Relaxed structures from a DFT study of interstitial C at the coincidence interface of Al-terminated θ-CuAl2(001) with two sheets of graphene

They can include metastable forms and reference structures, such as a clean host or a free molecule. Learned potentials proposed many of the starting structures, and made any amorphous part.

A periodic cell (Al60C81Cu30), relaxed in r2SCAN+rVV10 with the first 58 atoms held:
171
Lattice="5.9905 5.9905 0 -11.981 5.9905 0 -0.4196 -0.4196 19.7198" pbc="T T T"
C -1.664 1.918 14.944
C -3.055 2.309 14.935
C 0.729 2.502 14.941
C -0.66 2.914 14.92
C -5.859 3.106 14.927
C -7.25 3.51 14.918
C -1.061 4.307 14.917
C -2.451 4.716 14.936
C -7.655 4.902 14.927
C -9.041 5.315 14.938
C -0.06 5.302 14.94
C -5.254 5.507 14.93
C 3.722 5.499 14.941
C 2.335 5.91 14.925
C -2.864 6.102 14.932
C -4.254 6.506 14.918
C -9.45 6.704 14.92
C -10.842 7.105 14.925
C 1.934 7.302 14.92
C -8.452 7.706 14.935
C 0.545 7.71 14.938
C -4.659 7.897 14.932
C -6.044 8.309 14.936
C -2.257 8.504 14.942
C -8.843 9.097 14.944
C -6.454 9.7 14.917
C -7.846 10.1 14.92
C -5.459 10.701 14.94
C -1.261 0.516 14.996
C 1.737 3.51 14.996
C -3.456 3.708 14.985
C -4.858 4.113 14.963
C 1.332 4.911 14.953
C -6.648 5.902 14.963
C -11.84 6.102 14.953
C -0.46 6.701 14.998
C -1.862 7.109 14.981
C -7.053 7.305 14.985
C -3.652 8.898 14.981
C -4.059 10.301 14.998
Cu -1.098 0.675 17.244
Cu 1.895 3.673 17.244
Cu -3.961 3.789 17.232
Cu -6.971 6.799 17.232
Cu -0.973 6.787 17.231
Cu -3.974 9.788 17.231
Al -3.086 1.701 18.49
Al -6.033 2.825 18.484
Al -0.11 2.755 18.494
Al -7.935 4.728 18.484
Al -1.942 4.727 18.487
Al 3.975 4.66 18.494
Al -10.982 5.792 18.486
Al -4.933 5.828 18.483
Al 1.022 5.769 18.486
Al -9.06 7.675 18.49
Al -3.03 7.73 18.478
Al -6.034 8.819 18.487
Al 1.434 2.104 1.104
Al -1.548 3.212 1.09
Al -5.637 5.141 1.085
Al 0.341 5.114 1.106
Al -8.624 6.226 1.107
Al -2.642 6.238 1.085
Al 3.327 6.199 1.106
Al -4.537 8.127 1.102
Al 1.458 8.116 1.087
Al -7.54 9.21 1.113
Al -1.54 9.225 1.108
Al -5.638 11.1 1.112
Cu -0.614 1.163 2.29
Cu -3.601 4.178 2.26
Cu 2.384 4.157 2.303
Cu -6.585 7.175 2.316
Cu -0.59 7.171 2.276
Cu -3.593 10.172 2.309
Al -2.655 2.119 3.435
Al -1.567 5.142 3.444
Al -5.652 3.219 3.452
Al 0.348 3.203 3.475
Al 4.412 5.118 3.49
Al -7.568 5.156 3.499
Al -10.557 6.208 3.481
Al -4.55 6.224 3.465
Al 1.411 6.187 3.479
Al -8.619 8.132 3.505
Al -2.636 8.124 3.452
Al -5.632 9.191 3.494
Cu -3.603 4.144 4.632
Cu -0.624 1.172 4.671
Cu 2.371 4.17 4.701
Cu -6.582 7.179 4.735
Cu -0.609 7.166 4.684
Cu -3.63 10.146 4.706
Al -2.682 6.213 5.741
Al -4.568 2.116 5.798
Al -1.568 3.222 5.814
Al -5.683 5.071 5.77
Al 0.302 5.118 5.85
Al 3.31 6.208 5.844
Al -8.656 6.277 5.845
Al -1.602 9.178 5.84
Al 1.392 2.143 5.852
Al -7.584 9.207 5.916
Al -5.688 11.099 5.851
Al -4.598 8.099 5.963
Cu -0.658 1.171 7.114
Cu -3.618 4.182 7.066
Cu -3.584 10.272 7.102
Cu 2.326 4.193 7.158
Cu -6.646 7.173 7.23
Cu -0.711 7.154 7.166
Al -2.833 8.015 8.006
Al -2.709 2.121 8.07
Al -5.604 3.125 8.12
Al 0.259 3.24 8.109
Al -7.505 4.992 8.052
Al -1.584 5.068 8.09
Al 4.399 5.107 8.121
Al 1.422 6.286 8.086
C -4.789 7.724 8.143
Al -8.809 8.066 8.109
Al -10.627 6.226 8.156
Al -4.861 5.773 8.309
Al -5.628 9.455 8.337
C -1.406 0.597 11.628
C 0.989 1.197 11.624
C -0.403 1.601 11.626
C 1.993 2.2 11.625
C -3.203 2.393 11.614
C -4.596 2.798 11.61
C -0.807 2.992 11.621
C -2.199 3.396 11.612
C -7.396 3.592 11.616
C 1.589 3.592 11.625
C 0.197 3.996 11.62
C -5.002 4.19 11.617
C 3.985 4.191 11.62
C -6.394 4.595 11.625
C 2.593 4.595 11.621
C -2.603 4.789 11.601
C -3.997 5.194 11.602
C 4.988 5.195 11.626
C -9.193 5.389 11.613
C -0.207 5.388 11.609
C -10.587 5.794 11.615
C -1.6 5.792 11.597
C -6.798 5.988 11.617
C 2.189 5.987 11.616
C -8.191 6.392 11.614
C 0.796 6.391 11.605
C -4.402 6.588 11.598
C -5.795 6.992 11.605
C 3.192 6.991 11.622
C -2.005 7.186 11.597
C -3.398 7.591 11.597
C -8.596 7.785 11.614
C 0.391 7.785 11.605
C -1.002 8.19 11.605
C -6.2 8.384 11.603
C -7.592 8.789 11.611
C -3.801 8.983 11.601
C -5.196 9.388 11.601
C -2.798 9.987 11.61
C -5.6 10.782 11.619
Cu -1.041 0.727 19.614
Cu 1.952 3.724 19.625
Cu -3.999 3.765 19.594
Cu -6.996 6.766 19.615
Cu -1.003 6.764 19.599
Cu -3.998 9.754 19.618

A periodic cell (Al60C81Cu30), relaxed in r2SCAN+rVV10 with the first 58 atoms held:
171
Lattice="5.9905 5.9905 0 -11.981 5.9905 0 -0.4196 -0.4196 19.7198" pbc="T T T"
C -1.664 1.918 14.944
C -3.055 2.309 14.935
C 0.729 2.502 14.941
C -0.66 2.914 14.92
C -5.859 3.106 14.927
C -7.25 3.51 14.918
C -1.061 4.307 14.917
C -2.451 4.716 14.936
C -7.655 4.902 14.927
C -9.041 5.315 14.938
C -0.06 5.302 14.94
C -5.254 5.507 14.93
C 3.722 5.499 14.941
C 2.335 5.91 14.925
C -2.864 6.102 14.932
C -4.254 6.506 14.918
C -9.45 6.704 14.92
C -10.842 7.105 14.925
C 1.934 7.302 14.92
C -8.452 7.706 14.935
C 0.545 7.71 14.938
C -4.659 7.897 14.932
C -6.044 8.309 14.936
C -2.257 8.504 14.942
C -8.843 9.097 14.944
C -6.454 9.7 14.917
C -7.846 10.1 14.92
C -5.459 10.701 14.94
C -1.261 0.516 14.996
C 1.737 3.51 14.996
C -3.456 3.708 14.985
C -4.858 4.113 14.963
C 1.332 4.911 14.953
C -6.648 5.902 14.963
C -11.84 6.102 14.953
C -0.46 6.701 14.998
C -1.862 7.109 14.981
C -7.053 7.305 14.985
C -3.652 8.898 14.981
C -4.059 10.301 14.998
Cu -1.098 0.675 17.244
Cu 1.895 3.673 17.244
Cu -3.961 3.789 17.232
Cu -6.971 6.799 17.232
Cu -0.973 6.787 17.231
Cu -3.974 9.788 17.231
Al -3.086 1.701 18.49
Al -6.033 2.825 18.484
Al -0.11 2.755 18.494
Al -7.935 4.728 18.484
Al -1.942 4.727 18.487
Al 3.975 4.66 18.494
Al -10.982 5.792 18.486
Al -4.933 5.828 18.483
Al 1.022 5.769 18.486
Al -9.06 7.675 18.49
Al -3.03 7.73 18.478
Al -6.034 8.819 18.487
Al 1.437 2.115 1.105
Al -1.552 3.22 1.103
Al -5.624 5.136 1.09
Al 0.338 5.122 1.123
Al -8.627 6.236 1.088
Al -2.631 6.228 1.101
Al 3.329 6.209 1.104
Al -4.525 8.116 1.085
Al 1.453 8.125 1.108
Al -7.544 9.217 1.098
Al -1.526 9.219 1.104
Al -5.643 11.107 1.098
Cu -0.604 1.174 2.288
Cu -3.585 4.176 2.305
Cu 2.393 4.166 2.303
Cu -6.584 7.175 2.274
Cu -0.591 7.17 2.319
Cu -3.576 10.171 2.261
Al -10.526 6.228 3.436
Al -5.612 9.199 3.444
Al -2.628 2.136 3.478
Al -5.605 3.198 3.499
Al 0.369 3.215 3.49
Al -7.517 5.135 3.452
Al 4.433 5.129 3.474
Al -1.548 5.153 3.494
Al -4.545 6.22 3.451
Al 1.431 6.197 3.506
Al -8.596 8.143 3.48
Al -2.63 8.119 3.466
Cu -3.579 10.196 4.633
Cu -0.579 1.175 4.668
Cu -3.553 4.194 4.699
Cu 2.415 4.168 4.702
Cu -6.574 7.176 4.686
Cu -0.603 7.161 4.738
Al -4.499 8.124 5.745
Al 1.478 2.131 5.844
Al -1.497 3.236 5.845
Al -5.584 5.161 5.836
Al -8.607 6.231 5.8
Al 3.397 6.197 5.85
Al 1.469 8.059 5.843
Al -1.503 9.266 5.773
Al -5.619 11.114 5.814
Al 0.394 5.131 5.919
Al -7.491 9.22 5.851
Al -2.587 6.239 5.968
Cu -0.541 1.188 7.11
Cu -3.604 4.064 7.092
Cu -3.57 10.156 7.066
Cu 2.467 4.151 7.158
Cu -6.473 7.185 7.171
Cu -0.544 7.161 7.236
Al -5.668 3.353 8.05
Al -4.353 6.31 8.012
Al -2.558 2.119 8.146
Al 0.389 3.245 8.116
Al 4.53 5.116 8.111
Al -7.57 5.222 8.119
Al -10.482 6.215 8.079
Al 1.619 6.266 8.11
Al -8.621 8.04 8.079
Al -5.607 9.28 8.088
C -2.4 6.617 8.159
Al -1.574 4.879 8.343
Al -2.321 8.569 8.306
C -1.17 0.461 11.632
C -0.167 1.464 11.63
C -2.967 2.257 11.62
C -4.36 2.662 11.615
C -0.57 2.856 11.63
C -1.963 3.26 11.619
C -7.16 3.456 11.629
C 1.825 3.456 11.63
C 0.433 3.86 11.63
C -4.764 4.055 11.611
C -6.157 4.46 11.622
C 2.829 4.459 11.628
C -2.368 4.654 11.604
C -3.761 5.058 11.599
C -8.958 5.253 11.614
C 0.029 5.253 11.623
C -10.351 5.658 11.614
C -1.363 5.658 11.613
C -6.561 5.852 11.61
C 2.426 5.852 11.627
C -7.955 6.256 11.61
C 1.033 6.256 11.619
C -4.165 6.451 11.596
C -5.559 6.856 11.599
C 3.428 6.854 11.631
C -10.756 7.051 11.623
C -1.768 7.051 11.619
C -3.161 7.454 11.61
C 0.628 7.649 11.619
C -8.36 7.65 11.613
C -9.752 8.054 11.624
C -0.765 8.054 11.624
C -5.964 8.249 11.602
C -7.356 8.653 11.611
C -3.566 8.847 11.611
C -4.96 9.252 11.605
C -2.562 9.851 11.62
C -7.76 10.046 11.622
C -5.364 10.645 11.618
C -6.756 11.049 11.626
Cu -1.042 0.733 19.614
Cu 1.949 3.734 19.625
Cu -3.998 3.768 19.613
Cu -6.996 6.763 19.595
Cu -1.003 6.76 19.62
Cu -3.995 9.758 19.597

A periodic cell (Al60C81Cu30), relaxed in r2SCAN+rVV10 with the first 58 atoms held:
171
Lattice="5.9905 5.9905 0 -11.981 5.9905 0 -0.4196 -0.4196 19.7198" pbc="T T T"
C -1.664 1.918 14.944
C -3.055 2.309 14.935
C 0.729 2.502 14.941
C -0.66 2.914 14.92
C -5.859 3.106 14.927
C -7.25 3.51 14.918
C -1.061 4.307 14.917
C -2.451 4.716 14.936
C -7.655 4.902 14.927
C -9.041 5.315 14.938
C -0.06 5.302 14.94
C -5.254 5.507 14.93
C 3.722 5.499 14.941
C 2.335 5.91 14.925
C -2.864 6.102 14.932
C -4.254 6.506 14.918
C -9.45 6.704 14.92
C -10.842 7.105 14.925
C 1.934 7.302 14.92
C -8.452 7.706 14.935
C 0.545 7.71 14.938
C -4.659 7.897 14.932
C -6.044 8.309 14.936
C -2.257 8.504 14.942
C -8.843 9.097 14.944
C -6.454 9.7 14.917
C -7.846 10.1 14.92
C -5.459 10.701 14.94
C -1.261 0.516 14.996
C 1.737 3.51 14.996
C -3.456 3.708 14.985
C -4.858 4.113 14.963
C 1.332 4.911 14.953
C -6.648 5.902 14.963
C -11.84 6.102 14.953
C -0.46 6.701 14.998
C -1.862 7.109 14.981
C -7.053 7.305 14.985
C -3.652 8.898 14.981
C -4.059 10.301 14.998
Cu -1.098 0.675 17.244
Cu 1.895 3.673 17.244
Cu -3.961 3.789 17.232
Cu -6.971 6.799 17.232
Cu -0.973 6.787 17.231
Cu -3.974 9.788 17.231
Al -3.086 1.701 18.49
Al -6.033 2.825 18.484
Al -0.11 2.755 18.494
Al -7.935 4.728 18.484
Al -1.942 4.727 18.487
Al 3.975 4.66 18.494
Al -10.982 5.792 18.486
Al -4.933 5.828 18.483
Al 1.022 5.769 18.486
Al -9.06 7.675 18.49
Al -3.03 7.73 18.478
Al -6.034 8.819 18.487
Al 1.429 2.111 1.111
Al -1.545 3.215 1.113
Al -5.631 5.132 1.087
Al 0.345 5.118 1.112
Al -8.634 6.237 1.087
Al -2.64 6.227 1.093
Al 3.331 6.206 1.117
Al -4.533 8.121 1.091
Al 1.456 8.121 1.095
Al -7.551 9.213 1.101
Al -1.537 9.226 1.097
Al -5.65 11.113 1.107
Cu -0.611 1.174 2.327
Cu -3.594 4.179 2.288
Cu 2.384 4.167 2.318
Cu -6.584 7.176 2.277
Cu -0.599 7.172 2.279
Cu -3.602 10.174 2.268
Al -2.653 8.119 3.433
Al -2.631 2.151 3.505
Al -5.637 3.223 3.457
Al 0.347 3.195 3.503
Al -1.569 5.133 3.476
Al -7.564 5.154 3.451
Al 4.402 5.15 3.513
Al -10.548 6.225 3.478
Al -4.58 6.201 3.471
Al 1.427 6.212 3.478
Al -8.631 8.122 3.462
Al -5.652 9.213 3.458
Cu -3.605 10.142 4.646
Cu -0.598 1.192 4.747
Cu -3.615 4.183 4.683
Cu 2.351 4.159 4.715
Cu -6.6 7.173 4.69
Cu -0.622 7.177 4.655
Al -4.594 2.152 5.829
Al -5.687 5.122 5.839
Al 0.295 5.121 5.85
Al -8.677 6.225 5.757
Al -2.681 6.222 5.824
Al -4.573 8.119 5.811
Al -7.595 9.188 5.845
Al -1.567 9.22 5.812
Al -5.681 11.072 5.787
Al -1.594 3.227 5.916
Al 3.321 6.284 5.853
Al 1.386 2.117 5.977
Cu -3.664 4.203 7.128
Cu 2.396 4.3 7.114
Cu -0.663 7.169 7.088
Cu -3.617 10.187 7.089
Cu -0.663 1.196 7.248
Cu -6.706 7.159 7.178
Al -8.821 8.048 8.022
Al -2.829 2.102 8.108
Al -5.691 3.205 8.113
Al -7.532 5.039 8.071
Al 4.47 5 8.064
Al -1.626 5.148 8.128
Al -4.563 6.288 8.072
Al -2.705 8.113 8.063
Al -5.615 9.131 8.13
C 1.202 1.764 8.166
Al 1.337 6.251 8.152
Al 0.326 3.487 8.33
Al -10.86 5.796 8.325
C -1.272 0.585 11.618
C -2.664 0.988 11.616
C 1.124 1.186 11.609
C -0.269 1.588 11.613
C 2.127 2.188 11.607
C -3.069 2.381 11.61
C -4.463 2.787 11.612
C -0.673 2.98 11.609
C -2.066 3.385 11.607
C -7.262 3.58 11.627
C 1.724 3.58 11.611
C -8.654 3.984 11.618
C 0.331 3.985 11.61
C -4.867 4.179 11.62
C 4.12 4.179 11.609
C -6.259 4.583 11.626
C 2.728 4.584 11.612
C -2.47 4.778 11.606
C -3.863 5.183 11.614
C 5.123 5.183 11.617
C -9.057 5.377 11.604
C -0.073 5.378 11.615
C -10.452 5.783 11.6
C -1.466 5.782 11.609
C -6.662 5.975 11.614
C 2.324 5.976 11.614
C -8.055 6.379 11.601
C 0.93 6.381 11.61
C -4.267 6.575 11.618
C -5.659 6.979 11.611
C -1.871 7.176 11.62
C -3.263 7.579 11.623
C -8.46 7.774 11.595
C 0.525 7.774 11.613
C -0.868 8.179 11.622
C -6.064 8.372 11.602
C -7.457 8.777 11.599
C -3.667 8.971 11.619
C -5.06 9.376 11.608
C -5.466 10.768 11.612
Cu -1.043 0.734 19.63
Cu 1.95 3.728 19.628
Cu -3.997 3.762 19.61
Cu -6.994 6.765 19.596
Cu -1.005 6.762 19.605
Cu -3.999 9.754 19.6

A periodic cell (Al60C81Cu30), relaxed in r2SCAN+rVV10 with the first 58 atoms held:
171
Lattice="5.9905 5.9905 0 -11.981 5.9905 0 -0.4196 -0.4196 19.7198" pbc="T T T"
C -1.664 1.918 14.944
C -3.055 2.309 14.935
C 0.729 2.502 14.941
C -0.66 2.914 14.92
C -5.859 3.106 14.927
C -7.25 3.51 14.918
C -1.061 4.307 14.917
C -2.451 4.716 14.936
C -7.655 4.902 14.927
C -9.041 5.315 14.938
C -0.06 5.302 14.94
C -5.254 5.507 14.93
C 3.722 5.499 14.941
C 2.335 5.91 14.925
C -2.864 6.102 14.932
C -4.254 6.506 14.918
C -9.45 6.704 14.92
C -10.842 7.105 14.925
C 1.934 7.302 14.92
C -8.452 7.706 14.935
C 0.545 7.71 14.938
C -4.659 7.897 14.932
C -6.044 8.309 14.936
C -2.257 8.504 14.942
C -8.843 9.097 14.944
C -6.454 9.7 14.917
C -7.846 10.1 14.92
C -5.459 10.701 14.94
C -1.261 0.516 14.996
C 1.737 3.51 14.996
C -3.456 3.708 14.985
C -4.858 4.113 14.963
C 1.332 4.911 14.953
C -6.648 5.902 14.963
C -11.84 6.102 14.953
C -0.46 6.701 14.998
C -1.862 7.109 14.981
C -7.053 7.305 14.985
C -3.652 8.898 14.981
C -4.059 10.301 14.998
Cu -1.098 0.675 17.244
Cu 1.895 3.673 17.244
Cu -3.961 3.789 17.232
Cu -6.971 6.799 17.232
Cu -0.973 6.787 17.231
Cu -3.974 9.788 17.231
Al -3.086 1.701 18.49
Al -6.033 2.825 18.484
Al -0.11 2.755 18.494
Al -7.935 4.728 18.484
Al -1.942 4.727 18.487
Al 3.975 4.66 18.494
Al -10.982 5.792 18.486
Al -4.933 5.828 18.483
Al 1.022 5.769 18.486
Al -9.06 7.675 18.49
Al -3.03 7.73 18.478
Al -6.034 8.819 18.487
Al 1.43 2.118 1.127
Al -1.548 3.21 1.11
Al -5.635 5.135 1.084
Al 0.341 5.125 1.124
Al -8.63 6.229 1.104
Al -2.636 6.235 1.107
Al 3.331 6.206 1.123
Al -4.531 8.131 1.107
Al 1.453 8.127 1.11
Al -7.557 9.218 1.107
Al -1.536 9.229 1.112
Al -5.647 11.11 1.122
Cu -0.61 1.172 2.322
Cu -3.591 4.182 2.286
Cu 2.381 4.173 2.322
Cu -6.589 7.181 2.283
Cu -0.591 7.18 2.302
Cu -3.59 10.181 2.3
Al -2.633 2.142 3.492
Al -5.635 3.225 3.49
Al 0.362 3.197 3.523
Al -7.547 5.139 3.489
Al -1.549 5.147 3.476
Al 4.401 5.152 3.526
Al -10.554 6.212 3.508
Al -4.563 6.211 3.465
Al 1.426 6.214 3.509
Al -8.634 8.143 3.487
Al -2.617 8.157 3.496
Al -5.631 9.228 3.467
Cu -0.602 1.177 4.74
Cu -3.601 4.184 4.668
Cu 2.375 4.187 4.739
Cu -6.594 7.181 4.66
Cu -0.611 7.191 4.713
Cu -3.59 10.169 4.708
Al -1.546 3.246 5.844
Al -2.668 6.227 5.804
Al -4.554 8.116 5.799
Al -7.535 9.237 5.839
Al 1.451 2.13 5.919
Al -4.594 2.168 5.878
Al -5.647 5.139 5.879
Al 0.328 5.165 5.889
Al -8.617 6.193 5.864
Al 3.327 6.244 5.918
Al -1.553 9.229 5.939
Al -5.622 11.114 5.885
Cu -3.624 4.194 7.077
Cu -6.593 7.169 7.066
Cu -0.596 1.187 7.216
Cu 2.383 4.198 7.214
Cu -0.667 7.218 7.198
Cu -3.571 10.119 7.188
Al -2.966 7.827 8.049
Al -2.686 2.175 8.125
Al 0.216 3.363 8.106
Al 4.555 5.014 8.108
Al -10.457 6.237 8.139
Al 1.445 6.316 8.144
Al -8.611 8.107 8.12
Al -1.666 5.173 8.165
Al -5.614 9.123 8.159
Al -5.551 3.157 8.296
Al -7.658 5.268 8.295
Al -4.859 5.938 8.473
C -6.134 4.688 9.447
C -6.197 4.646 11.041
C -7.22 3.626 11.446
C -4.393 2.854 11.519
C -8.588 4.038 11.526
C -4.777 4.229 11.462
C -9.002 5.443 11.51
C -6.617 6.069 11.454
C -7.993 6.453 11.512
C 0.587 7.835 11.513
C -0.819 8.249 11.528
C -1.207 0.653 11.602
C -2.598 1.053 11.592
C 1.188 1.253 11.578
C -0.202 1.655 11.598
C 2.187 2.259 11.588
C -3 2.446 11.579
C -0.604 3.047 11.605
C -1.998 3.449 11.599
C 1.787 3.649 11.601
C 0.394 4.053 11.605
C 4.181 4.252 11.601
C 2.789 4.655 11.597
C -2.404 4.838 11.602
C -3.803 5.233 11.557
C 5.187 5.251 11.602
C -0.012 5.443 11.595
C -10.383 5.845 11.558
C -1.404 5.846 11.605
C 2.387 6.045 11.581
C 0.989 6.455 11.561
C -4.211 6.636 11.558
C -5.614 7.043 11.552
C -1.815 7.238 11.598
C -3.213 7.635 11.601
C -8.4 7.846 11.572
C -6.009 8.443 11.597
C -7.398 8.848 11.593
C -3.609 9.032 11.596
C -5.001 9.443 11.602
C -5.404 10.835 11.591
Cu -1.04 0.731 19.629
Cu 1.946 3.733 19.63
Cu -3.997 3.767 19.608
Cu -6.996 6.767 19.605
Cu -1.004 6.763 19.614
Cu -4 9.758 19.614

A periodic cell (Al60C81Cu30), relaxed in r2SCAN+rVV10 with the first 58 atoms held:
171
Lattice="5.9905 5.9905 0 -11.981 5.9905 0 -0.4196 -0.4196 19.7198" pbc="T T T"
C -1.664 1.918 14.944
C -3.055 2.309 14.935
C 0.729 2.502 14.941
C -0.66 2.914 14.92
C -5.859 3.106 14.927
C -7.25 3.51 14.918
C -1.061 4.307 14.917
C -2.451 4.716 14.936
C -7.655 4.902 14.927
C -9.041 5.315 14.938
C -0.06 5.302 14.94
C -5.254 5.507 14.93
C 3.722 5.499 14.941
C 2.335 5.91 14.925
C -2.864 6.102 14.932
C -4.254 6.506 14.918
C -9.45 6.704 14.92
C -10.842 7.105 14.925
C 1.934 7.302 14.92
C -8.452 7.706 14.935
C 0.545 7.71 14.938
C -4.659 7.897 14.932
C -6.044 8.309 14.936
C -2.257 8.504 14.942
C -8.843 9.097 14.944
C -6.454 9.7 14.917
C -7.846 10.1 14.92
C -5.459 10.701 14.94
C -1.261 0.516 14.996
C 1.737 3.51 14.996
C -3.456 3.708 14.985
C -4.858 4.113 14.963
C 1.332 4.911 14.953
C -6.648 5.902 14.963
C -11.84 6.102 14.953
C -0.46 6.701 14.998
C -1.862 7.109 14.981
C -7.053 7.305 14.985
C -3.652 8.898 14.981
C -4.059 10.301 14.998
Cu -1.098 0.675 17.244
Cu 1.895 3.673 17.244
Cu -3.961 3.789 17.232
Cu -6.971 6.799 17.232
Cu -0.973 6.787 17.231
Cu -3.974 9.788 17.231
Al -3.086 1.701 18.49
Al -6.033 2.825 18.484
Al -0.11 2.755 18.494
Al -7.935 4.728 18.484
Al -1.942 4.727 18.487
Al 3.975 4.66 18.494
Al -10.982 5.792 18.486
Al -4.933 5.828 18.483
Al 1.022 5.769 18.486
Al -9.06 7.675 18.49
Al -3.03 7.73 18.478
Al -6.034 8.819 18.487
Al 1.427 2.114 1.125
Al -1.547 3.215 1.115
Al -5.63 5.135 1.093
Al 0.351 5.12 1.118
Al -8.628 6.231 1.107
Al -2.639 6.226 1.107
Al 3.33 6.2 1.125
Al -4.534 8.122 1.107
Al 1.457 8.127 1.109
Al -7.547 9.213 1.115
Al -1.531 9.229 1.102
Al -5.647 11.115 1.117
Cu -0.615 1.174 2.323
Cu -3.591 4.175 2.299
Cu 2.389 4.16 2.323
Cu -6.589 7.173 2.297
Cu -0.591 7.172 2.289
Cu -3.591 10.174 2.286
Al -2.636 2.145 3.51
Al -5.629 3.223 3.491
Al 0.371 3.194 3.525
Al -7.54 5.138 3.489
Al -1.558 5.126 3.473
Al 4.411 5.148 3.526
Al -10.558 6.215 3.49
Al -4.572 6.194 3.495
Al 1.439 6.199 3.491
Al -8.62 8.129 3.507
Al -2.627 8.138 3.467
Al -5.64 9.207 3.471
Cu -0.61 1.185 4.741
Cu -3.604 4.182 4.71
Cu 2.4 4.166 4.739
Cu -6.583 7.163 4.707
Cu -0.6 7.173 4.667
Cu -3.592 10.167 4.664
Al 0.332 5.117 5.845
Al -2.643 6.237 5.803
Al -4.528 8.126 5.802
Al -5.654 11.101 5.841
Al 1.451 2.115 5.919
Al -4.573 2.172 5.875
Al -1.577 3.234 5.888
Al -5.643 5.126 5.935
Al -8.595 6.198 5.869
Al 3.326 6.228 5.92
Al -7.529 9.188 5.884
Al -1.549 9.217 5.882
Cu -0.611 7.189 7.076
Cu -3.579 10.164 7.069
Cu -0.614 1.184 7.217
Cu -3.632 4.233 7.194
Cu 2.4 4.166 7.215
Cu -6.534 7.139 7.191
Al -4.237 6.525 8.049
Al -2.736 2.123 8.143
Al 0.227 3.348 8.109
Al 4.57 4.995 8.105
Al -10.507 6.188 8.123
Al 1.407 6.249 8.126
Al -8.645 8.039 8.142
Al -1.585 5.228 8.162
Al -5.525 9.176 8.167
Al -5.554 3.118 8.298
Al -7.662 5.23 8.299
Al -2.357 8.427 8.475
C -7.085 3.7 9.446
C -7.037 3.753 11.04
C -6.017 4.775 11.446
C -4.235 2.959 11.51
C -8.46 4.172 11.455
C -4.649 4.364 11.525
C -8.844 5.547 11.511
C -6.428 6.143 11.524
C -7.833 6.557 11.508
C 0.746 7.938 11.514
C -0.629 8.322 11.458
C -1.055 0.756 11.596
C -2.445 1.158 11.579
C 1.341 1.358 11.584
C -0.049 1.758 11.596
C 2.347 2.357 11.578
C -2.855 2.556 11.558
C -0.454 3.151 11.599
C -1.843 3.557 11.589
C 1.945 3.747 11.596
C 0.553 4.149 11.603
C 4.339 4.348 11.598
C 2.947 4.752 11.596
C -2.246 4.949 11.599
C -3.637 5.36 11.591
C 5.338 5.355 11.601
C 0.151 5.543 11.596
C -1.238 5.949 11.599
C -10.237 5.955 11.57
C 2.546 6.142 11.585
C 1.154 6.545 11.573
C -4.034 6.758 11.595
C -5.432 7.155 11.591
C -1.632 7.349 11.554
C -3.035 7.757 11.558
C -8.236 7.937 11.557
C -5.843 8.546 11.599
C -7.235 8.949 11.588
C -3.443 9.16 11.553
C -4.843 9.554 11.597
C -5.249 10.943 11.594
Cu -1.045 0.734 19.629
Cu 1.952 3.727 19.63
Cu -3.997 3.764 19.61
Cu -6.997 6.765 19.609
Cu -1.005 6.762 19.611
Cu -4 9.756 19.611
